Relaxed structures: R-3m Sb(0001) on P6/mmm BaAg5(0001)

7 cells of Sb(0001) on 4 of BaAg5(0001), with [5-4-10] along [11-20]; the film is strained by +1.7% and +1.7% in the plane and −2.3% along its normal. The learned potential PET-MAD placed the film on the substrate, for up to three pairs of terminations. DFT then relaxed up to 6 Å on each side of the interface, with the rest of the substrate held and the rest of the film rigid, and the same atoms of each slab alone.

The interface (Ag60Ba12Sb56), relaxed in r2SCAN+rVV10:
128
Lattice="11.6499 0 0 -5.8249 10.0891 0 0 0 40.32" pbc="T T F"
Ag 2.908 0.004 6.997
Ag 8.733 0.004 6.997
Ag 1.451 2.524 6.995
Ag 4.365 2.525 6.996
Ag 7.276 2.524 6.995
Ag 10.19 2.525 6.996
Ag -0.004 5.048 6.997
Ag 5.821 5.048 6.997
Ag -1.461 7.569 6.995
Ag 1.453 7.57 6.996
Ag 4.364 7.569 6.995
Ag 7.278 7.57 6.996
Ba 0.001 0.001 9.092
Ba 5.826 0.001 9.092
Ba -2.912 5.046 9.092
Ba 2.913 5.046 9.092
Ag 2.913 1.686 9.242
Ag 8.738 1.686 9.242
Ag 0.004 3.367 9.242
Ag 5.829 3.367 9.242
Ag 0.001 6.73 9.242
Ag 5.826 6.73 9.242
Ag -2.908 8.412 9.242
Ag 2.917 8.412 9.242
Ag 2.913 0 11.492
Ag 8.737 0 11.492
Ag -1.456 2.522 11.492
Ag 1.456 2.522 11.492
Ag 4.369 2.522 11.492
Ag 7.281 2.522 11.492
Ag 0 5.045 11.492
Ag 5.825 5.045 11.492
Ag -4.369 7.567 11.492
Ag -1.456 7.567 11.492
Ag 1.456 7.567 11.492
Ag 4.369 7.567 11.492
Ba 0.005 10.068 13.626
Ba 8.734 5.037 13.73
Ba 2.925 5.052 13.749
Ba 0.002 0.003 13.764
Ag 2.934 1.68 13.772
Ag 8.706 1.688 13.798
Ag 5.862 3.328 13.789
Ag 0.001 3.367 13.769
Ag -0.015 6.717 13.769
Ag 5.818 6.738 13.774
Ag -2.908 8.401 13.774
Ag 2.939 8.416 13.78
Ag 1.465 2.522 15.99
Ag 4.337 2.66 16.048
Ag 5.837 5.058 16.042
Ag -1.481 7.52 15.982
Ag 1.483 7.597 15.999
Ag -1.406 2.433 16.079
Ag 7.322 2.553 16.09
Ag 0.103 5.025 16.067
Ag 7.259 7.514 16.056
Ag 4.383 7.57 16.106
Ag -3.068 10.086 16.051
Ag 2.94 10.088 16.082
Ba 5.574 0.127 17.82
Ba -2.524 4.853 18.221
Ag 2.786 1.782 18.312
Ba 2.93 5.257 18.32
Ag 0.027 6.986 18.252
Ag -2.894 8.177 18.28
Ag 0.277 3.198 18.377
Ag 5.976 3.487 18.403
Ag 2.571 8.598 18.444
Ba 5.806 9.863 18.407
Ag 8.552 1.531 18.483
Ag 6.146 6.472 18.459
Sb -1.017 2.045 20.685
Sb 3.405 2.951 20.801
Sb -0.031 6.145 20.841
Sb 4.139 7.624 20.779
Sb 6.792 0.36 20.925
Sb 7.133 4.693 20.883
Sb -3.289 8.968 20.896
Sb 2.51 5.586 22.215
Sb 1.569 1.296 22.291
Sb -1.838 4.255 22.292
Sb 6.592 7.093 22.406
Sb -0.782 8.52 22.381
Sb 3.364 9.964 22.393
Sb 5.794 2.633 22.452
Sb 4.096 0.842 24.495
Sb 8.301 2.275 24.509
Sb 0.793 3.732 24.476
Sb 4.965 5.169 24.509
Sb -2.527 6.627 24.503
Sb 1.664 8.062 24.463
Sb 5.805 9.479 24.535
Sb 6.628 0.348 25.991
Sb -0.862 1.789 25.991
Sb 3.299 3.231 25.991
Sb 7.46 4.672 25.991
Sb -0.029 6.113 25.991
Sb 4.131 7.555 25.991
Sb -3.358 8.996 25.991
Sb 1.635 1.309 28.201
Sb 5.796 2.75 28.201
Sb -1.694 4.192 28.201
Sb 2.467 5.633 28.201
Sb 6.628 7.074 28.201
Sb -0.862 8.515 28.201
Sb 3.299 9.957 28.201
Sb 4.134 0.83 29.659
Sb 8.294 2.271 29.659
Sb 0.805 3.712 29.659
Sb 4.966 5.154 29.659
Sb -2.523 6.595 29.659
Sb 1.637 8.036 29.659
Sb 5.798 9.478 29.659
Sb 6.631 0.351 31.954
Sb -0.859 1.792 31.954
Sb 3.302 3.234 31.954
Sb 7.463 4.675 31.954
Sb -0.027 6.116 31.954
Sb 4.134 7.558 31.954
Sb -3.355 8.999 31.954
Sb 1.635 1.311 33.421
Sb 5.796 2.752 33.421
Sb -1.693 4.193 33.421
Sb 2.468 5.635 33.421
Sb 6.628 7.076 33.421
Sb -0.861 8.517 33.421
Sb 3.3 9.959 33.421

The strained slab of R-3m Sb(0001) alone (Sb56), relaxed in r2SCAN+rVV10:
56
Lattice="11.6499 0 0 -5.8249 10.0891 0 0 0 25.92" pbc="T T F"
Sb 6.648 0.339 6.616
Sb -0.842 1.78 6.616
Sb 3.319 3.221 6.617
Sb 7.48 4.662 6.617
Sb -0.009 6.104 6.618
Sb 4.151 7.545 6.618
Sb -3.338 8.987 6.618
Sb 1.654 1.299 8.112
Sb 5.815 2.739 8.112
Sb -1.674 4.18 8.112
Sb 2.487 5.622 8.113
Sb 6.648 7.063 8.111
Sb -0.842 8.505 8.112
Sb 3.319 9.947 8.112
Sb 4.154 0.825 10.379
Sb 8.314 2.266 10.379
Sb 0.825 3.708 10.379
Sb 4.986 5.149 10.379
Sb -2.504 6.59 10.379
Sb 1.657 8.032 10.379
Sb 5.818 9.473 10.379
Sb 6.649 0.341 11.854
Sb -0.84 1.782 11.854
Sb 3.321 3.223 11.854
Sb 7.481 4.665 11.854
Sb -0.008 6.106 11.854
Sb 4.153 7.547 11.854
Sb -3.336 8.988 11.854
Sb 1.656 1.302 14.064
Sb 5.817 2.743 14.064
Sb -1.672 4.184 14.064
Sb 2.489 5.625 14.064
Sb 6.649 7.067 14.064
Sb -0.84 8.508 14.064
Sb 3.321 9.949 14.064
Sb 4.155 0.822 15.522
Sb 8.316 2.264 15.522
Sb 0.827 3.705 15.522
Sb 4.987 5.146 15.522
Sb -2.502 6.588 15.522
Sb 1.659 8.029 15.522
Sb 5.82 9.47 15.522
Sb 6.652 0.344 17.816
Sb -0.837 1.785 17.816
Sb 3.324 3.226 17.816
Sb 7.484 4.667 17.816
Sb -0.005 6.109 17.816
Sb 4.156 7.55 17.816
Sb -3.333 8.991 17.816
Sb 1.657 1.303 19.283
Sb 5.817 2.744 19.283
Sb -1.672 4.186 19.283
Sb 2.489 5.627 19.283
Sb 6.65 7.068 19.283
Sb -0.84 8.51 19.283
Sb 3.321 9.951 19.283

The interface (Ag60Ba12Sb56), relaxed in r2SCAN+rVV10:
128
Lattice="11.6499 0 0 -5.8249 10.0891 0 0 0 40.32" pbc="T T F"
Ba 0.002 0.008 6.956
Ba 5.827 0.008 6.956
Ba -2.91 5.052 6.956
Ba 2.915 5.052 6.956
Ag 2.907 1.688 7.146
Ag 8.732 1.688 7.146
Ag 0.006 3.373 7.141
Ag 5.831 3.373 7.141
Ag -0.006 6.732 7.146
Ag 5.819 6.732 7.146
Ag -2.907 8.418 7.141
Ag 2.918 8.418 7.141
Ag 2.923 0 9.421
Ag 8.748 0 9.421
Ag -1.452 2.526 9.415
Ag 1.461 2.528 9.419
Ag 4.373 2.526 9.415
Ag 7.286 2.528 9.419
Ag 0.01 5.045 9.421
Ag 5.835 5.045 9.421
Ag -4.365 7.571 9.415
Ag -1.451 7.572 9.419
Ag 1.46 7.571 9.415
Ag 4.374 7.572 9.419
Ba 0 0 11.691
Ba 5.825 0 11.691
Ag 2.913 1.681 11.691
Ag 8.737 1.681 11.691
Ag 0 3.363 11.691
Ag 5.825 3.363 11.691
Ba -2.913 5.045 11.691
Ba 2.912 5.045 11.691
Ag 0 6.726 11.691
Ag 5.825 6.726 11.691
Ag -2.912 8.408 11.691
Ag 2.913 8.408 11.691
Ag 8.743 0.002 13.971
Ag -1.458 2.541 13.972
Ag 1.454 2.527 13.957
Ag 4.385 2.507 13.968
Ag 7.298 2.518 13.951
Ag 5.843 5.025 13.97
Ag -0.01 5.053 13.966
Ag 7.276 7.544 13.962
Ag -1.471 7.555 13.959
Ag 1.45 7.562 13.967
Ag 4.377 7.554 13.957
Ag -2.919 10.073 13.968
Ag 2.895 1.675 16.184
Ag 8.734 1.711 16.224
Ag 5.898 3.328 16.22
Ag 0.006 3.386 16.217
Ag -0.051 6.733 16.221
Ag 5.828 6.688 16.219
Ag -2.928 8.347 16.22
Ag 2.933 8.383 16.189
Ba 2.914 5.031 16.422
Ba -5.822 10.084 16.415
Ba -0.004 10.07 16.429
Ba 8.742 5.023 16.52
Ag 1.478 2.527 18.419
Ag 4.373 2.482 18.391
Ag 1.471 7.548 18.431
Ag 4.356 7.545 18.418
Ag -2.942 10.082 18.426
Ag 2.919 10.061 18.403
Ag -1.44 2.54 18.526
Ag 5.873 4.996 18.529
Ag -0.027 5.053 18.537
Ag -1.499 7.521 18.52
Ag 7.265 7.521 18.536
Ag 7.326 2.509 18.564
Sb 8.769 4.882 20.339
Sb 7.85 0.493 20.939
Sb 0.425 1.91 20.907
Sb 1.349 6.258 20.91
Sb 5.434 7.801 20.945
Sb -2.008 9.198 20.918
Sb 4.569 3.44 20.953
Sb 7.145 3.011 22.212
Sb -0.473 4.343 22.2
Sb -3.659 7.185 22.22
Sb 10.366 0.056 22.438
Sb 3.804 5.825 22.445
Sb 0.447 8.613 22.439
Sb 2.919 1.476 22.459
Sb 5.454 1.022 24.503
Sb 9.604 2.461 24.527
Sb 2.09 3.896 24.5
Sb 6.278 5.326 24.537
Sb -1.226 6.772 24.528
Sb 2.943 8.221 24.536
Sb -4.545 9.644 24.504
Sb 7.934 0.519 26.01
Sb 0.445 1.961 26.01
Sb 4.605 3.402 26.01
Sb 8.766 4.843 26.01
Sb 1.277 6.285 26.01
Sb 5.437 7.726 26.01
Sb -2.052 9.167 26.01
Sb 10.43 0.039 28.22
Sb 2.941 1.48 28.22
Sb 7.102 2.922 28.22
Sb -0.388 4.363 28.22
Sb 3.773 5.804 28.22
Sb -3.716 7.245 28.22
Sb 0.445 8.687 28.22
Sb 5.44 1.001 29.678
Sb 9.601 2.442 29.678
Sb 2.111 3.884 29.678
Sb 6.272 5.325 29.678
Sb -1.217 6.766 29.678
Sb 2.944 8.208 29.678
Sb -4.546 9.649 29.678
Sb 7.937 0.522 31.973
Sb 0.448 1.964 31.973
Sb 4.608 3.405 31.973
Sb 8.769 4.846 31.973
Sb 1.28 6.287 31.973
Sb 5.44 7.729 31.973
Sb -2.049 9.17 31.973
Sb 10.431 0.041 33.439
Sb 2.941 1.482 33.439
Sb 7.102 2.923 33.439
Sb -0.387 4.365 33.439
Sb 3.774 5.806 33.439
Sb -3.716 7.247 33.439
Sb 0.445 8.689 33.439
